Relaxed crystal structures

Na3Cr3Ti2O10 (Cm), relaxed in r2SCAN+U:
{"group": "Cm", "cell": {"a": 5.09, "b": 14.662, "c": 5.814, "beta": 105.36}, "sites": [["Na", "4b", 0.167, 0.1858, 0.5], ["Na", "2a", 0.7894, 0, 0.4997], ["Cr", "2a", -0.0132, 0, 0.011], ["Cr", "4b", -0.0265, 0.1995, -0.011], ["Ti", "4b", -0.0189, 0.3982, 0.0005], ["O", "2a", 0.3813, 0, 0.1843], ["O", "4b", 0.365, 0.2005, 0.1778], ["O", "4b", 0.3652, 0.3985, 0.1868], ["O", "2a", 0.5976, 0, 0.8253], ["O", "4b", 0.5806, 0.1992, 0.8045], ["O", "4b", 0.5959, 0.4018, 0.8151]]}

NaPt2CrO6 (P63/mcm), relaxed in r2SCAN+U:
{"group": "P6_3/mcm", "cell": {"a": 5.248, "c": 11.662}, "sites": [["Na", "2a", 0, 0, 0.25], ["Cr", "2b", 0, 0, 0], ["Pt", "4d", "1/3", "2/3", 0], ["O", "12k", 0.3289, 0, 0.0863]]}

NaPtCrO4 (P21/m), relaxed in r2SCAN+U:
{"group": "P2_1/m", "cell": {"a": 5.189, "b": 6.031, "c": 5.873, "beta": 107.48}, "sites": [["Na", "2e", 0.1726, 0.25, 0.5083], ["Cr", "2e", -0.007, 0.25, 0.9895], ["Pt", "2b", 0.5, 0, 0], ["O", "2e", 0.382, 0.25, 0.1761], ["O", "2e", 0.4016, 0.75, 0.1873], ["O", "4f", 0.9017, 0.0027, 0.1853]]}

NaMn2CrO6 (P63/mcm), relaxed in r2SCAN+U:
{"group": "P6_3/mcm", "cell": {"a": 4.98, "c": 11.573}, "sites": [["Na", "2a", 0, 0, 0.25], ["Cr", "2b", 0, 0, 0], ["Mn", "4d", "1/3", "2/3", 0], ["O", "12k", 0.341, 0, 0.0853]]}

NaMn2CrO6 (C2/c), relaxed in r2SCAN+U:
{"group": "C2/c", "cell": {"a": 8.653, "b": 4.99, "c": 11.668, "beta": 104.32}, "sites": [["Na", "4e", 0, 0.5836, 0.25], ["Mn", "8f", 0.0838, 0.2486, 0.5], ["Cr", "4c", 0.25, 0.25, 0], ["O", "8f", 0.0494, 0.0823, 0.9131], ["O", "8f", 0.1058, 0.4232, 0.0872], ["O", "8f", 0.2192, 0.4087, 0.4131]]}

NaMn2CrO6 (C2/c), relaxed in PBEsol:
{"group": "C2/c", "cell": {"a": 8.442, "b": 4.86, "c": 11.826, "beta": 103.64}, "sites": [["Na", "4e", 0, 0.5822, 0.25], ["Mn", "8f", 0.0839, 0.2485, 0.5], ["Cr", "4c", 0.25, 0.25, 0], ["O", "8f", 0.0498, 0.0821, 0.9115], ["O", "8f", 0.1069, 0.4219, 0.0882], ["O", "8f", 0.2194, 0.4092, 0.4114]]}

NaMn2CrO6 (C2/c), relaxed in PBE+U:
{"group": "C2/c", "cell": {"a": 8.788, "b": 5.07, "c": 11.88, "beta": 104.06}, "sites": [["Na", "4e", 0, 0.5826, 0.25], ["Mn", "8f", 0.0838, 0.2485, 0.5], ["Cr", "4c", 0.25, 0.25, 0], ["O", "8f", 0.0509, 0.0833, 0.9141], ["O", "8f", 0.1056, 0.4228, 0.0862], ["O", "8f", 0.2198, 0.4103, 0.4141]]}
